Relaxed structures from a DFT study of Si on Al's site next to Si on Al's site in Al2O3 (R-3c)

They can include metastable forms, forms that only their symmetry keeps from distorting, and reference structures, such as a clean host or a free molecule. Many lattices were held, and may come from another functional. Learned potentials proposed many of the starting structures, and made any amorphous part.

A supercell with the defect (74 Al, 114 O and 2 Si atoms, charge -2), relaxed in r2SCAN:
190
Lattice="4.7596 10.9917 -4.3321 7.1393 -9.6178 -4.3321 -11.8989 -1.374 -4.3321" pbc="T T T"
Al 0.001 -0.001 -11.333
Al 0.001 -2.754 -10.542
Al -2.383 1.377 -10.542
Al 2.386 1.376 -10.542
O -3.124 -2.866 -9.758
O -0.742 -1.267 -9.777
O 4.045 -1.274 -9.758
O 1.469 -0.011 -9.777
O -0.723 1.276 -9.777
O -0.918 4.138 -9.758
O -3.106 -5.389 -9.748
O -0.922 -4.144 -9.744
O 1.662 -2.891 -9.726
O -3.333 0.006 -9.726
O 6.221 0.003 -9.748
O 4.051 1.271 -9.744
O -3.125 2.871 -9.744
O 1.674 2.883 -9.726
O -3.112 5.384 -9.748
Al -4.756 -5.457 -8.901
Al 0.003 -5.5 -8.905
Al -2.376 -1.379 -8.904
Al 2.384 -1.37 -8.904
Al 7.105 -1.393 -8.901
Al -4.762 2.747 -8.905
Al -0.004 2.748 -8.904
Al 4.763 2.75 -8.905
Al -2.345 6.848 -8.901
Al 0.001 -0.001 -8.499
Al -4.778 -8.173 -8.374
Al -2.374 -4.131 -8.429
Al 2.379 -4.117 -8.413
Al 9.468 -0.054 -8.374
Al -4.753 -0.002 -8.413
Al 4.766 0.007 -8.429
Al -2.388 4.122 -8.429
Al 2.377 4.117 -8.413
Al -4.686 8.225 -8.374
O -1.583 -8.324 -7.575
O 0.75 -6.754 -7.586
O -4.019 -6.72 -7.571
O -6.218 -5.481 -7.578
O -1.456 -5.511 -7.591
O 3.298 -5.484 -7.569
O -4.027 -4.224 -7.587
O 0.721 -4.239 -7.589
O 5.482 -4.226 -7.581
O -1.66 -2.66 -7.638
O -6.398 -2.635 -7.581
O 3.115 -2.636 -7.587
O 7.857 -2.646 -7.578
O -3.838 -1.38 -7.587
O 0.93 -1.374 -7.622
O 5.673 -1.377 -7.587
O -6.396 -0.114 -7.569
O -1.652 -0.118 -7.622
O 3.135 -0.11 -7.638
O 7.83 -0.123 -7.571
O -4.029 1.495 -7.589
O 0.726 1.49 -7.622
O 5.501 1.493 -7.591
O -6.222 2.727 -7.586
O 3.312 2.742 -7.589
O -1.471 2.768 -7.638
O 8.002 2.79 -7.575
O -4.042 4.016 -7.591
O 0.727 4.014 -7.587
O 5.475 4.025 -7.586
O -6.415 5.533 -7.575
O -1.643 5.6 -7.587
O 3.101 5.597 -7.569
O -3.808 6.841 -7.571
O 0.919 6.859 -7.581
O -1.636 8.125 -7.578
O -3.746 -9.447 -7.499
O -6.435 -8.331 -7.535
O 10.434 -1.409 -7.535
O 10.056 1.477 -7.499
O -6.306 7.968 -7.499
O -3.995 9.739 -7.535
Al -0.021 -2.726 -6.77
Al 2.372 1.342 -6.77
Al -2.347 1.381 -6.77
Al -7.148 -6.851 -6.727
Al -2.362 -6.869 -6.726
Al 2.4 -6.875 -6.749
Al 9.508 -2.767 -6.727
Al -4.741 -2.737 -6.738
Al 4.742 -2.74 -6.738
Al -7.152 1.36 -6.749
Al 7.131 1.387 -6.726
Al -4.765 5.48 -6.726
Al 0.003 5.474 -6.738
Al 4.756 5.514 -6.749
Al -2.356 9.616 -6.727
Al 2.39 -9.61 -6.269
Al -4.748 -5.49 -6.255
Al 0.009 -5.501 -6.262
Al 4.755 -5.484 -6.258
Al -7.125 -1.375 -6.258
Al 7.13 -1.369 -6.255
Al -9.515 2.736 -6.269
Al -4.766 2.743 -6.262
Al 4.761 2.756 -6.262
Al -2.378 6.857 -6.255
Al 2.373 6.858 -6.258
Al 7.129 6.873 -6.269
Al -2.333 -1.36 -6.239
Al 2.346 -1.343 -6.239
Al -0.009 2.701 -6.239
O 1.475 -2.779 -5.46
O -0.767 -1.645 -5.484
O -3.142 0.112 -5.46
O 1.809 0.156 -5.484
O -1.039 1.486 -5.484
O 1.671 2.665 -5.46
O 4.029 -9.734 -5.406
O 1.651 -8.129 -5.427
O -0.909 -6.873 -5.416
O 3.814 -6.847 -5.405
O -3.102 -5.602 -5.415
O 1.65 -5.605 -5.415
O 6.413 -5.537 -5.41
O -0.732 -4.086 -5.412
O -5.474 -4.018 -5.415
O 4.032 -4.007 -5.41
O -8 -2.785 -5.41
O -3.31 -2.755 -5.418
O 6.218 -2.734 -5.415
O -5.484 -1.488 -5.41
O 4.042 -1.491 -5.418
O -7.834 0.12 -5.405
O 6.404 0.113 -5.415
O -10.442 1.378 -5.406
O -5.677 1.373 -5.415
O 3.906 1.407 -5.412
O -7.863 2.635 -5.427
O 6.408 2.647 -5.416
O -3.171 2.677 -5.412
O -5.495 4.224 -5.416
O -0.728 4.244 -5.418
O 4.03 4.23 -5.415
O -3.298 5.488 -5.415
O 1.456 5.493 -5.41
O 6.215 5.492 -5.427
O -0.74 6.75 -5.415
O 4.024 6.725 -5.405
O 1.59 8.321 -5.41
O 6.417 8.354 -5.406
O 6.302 -7.935 -5.33
O -10.021 -1.49 -5.33
O 3.722 9.424 -5.33
Al -2.368 -4.121 -4.579
Al 2.371 -4.107 -4.581
Al -4.74 0 -4.581
Al 4.754 0.008 -4.579
Al -2.382 4.111 -4.579
Al 2.372 4.105 -4.581
Al 4.668 -8.212 -4.512
Al -9.444 0.063 -4.512
Al 4.779 8.147 -4.512
Al -0.019 -2.714 -4.206
Al 2.361 1.339 -4.206
Al -2.338 1.373 -4.206
Al 2.349 -6.836 -4.096
Al -4.749 -2.755 -4.097
Al 4.762 -2.737 -4.097
Al -7.093 1.384 -4.096
Al -0.009 5.491 -4.096
Al 4.747 5.45 -4.096
O 0.859 -1.34 -3.35
O -1.588 -0.074 -3.35
O 0.732 1.412 -3.35
O 0.914 -4.103 -3.261
O -4.008 1.26 -3.261
O 3.098 2.841 -3.262
O 3.101 -5.369 -3.248
O -1.651 -2.872 -3.241
O 3.125 -2.861 -3.243
O -4.038 -1.276 -3.243
O -6.198 -0.001 -3.248
O 3.314 0.005 -3.241
O -1.659 2.866 -3.241
O 0.916 4.135 -3.243
O 3.101 5.368 -3.248
Si 0.001 -0.001 -2.959
Al -2.415 -1.416 -2.376
Al 2.435 -1.385 -2.376
Al -0.017 2.799 -2.376
Si 0.001 -0.001 -0.791
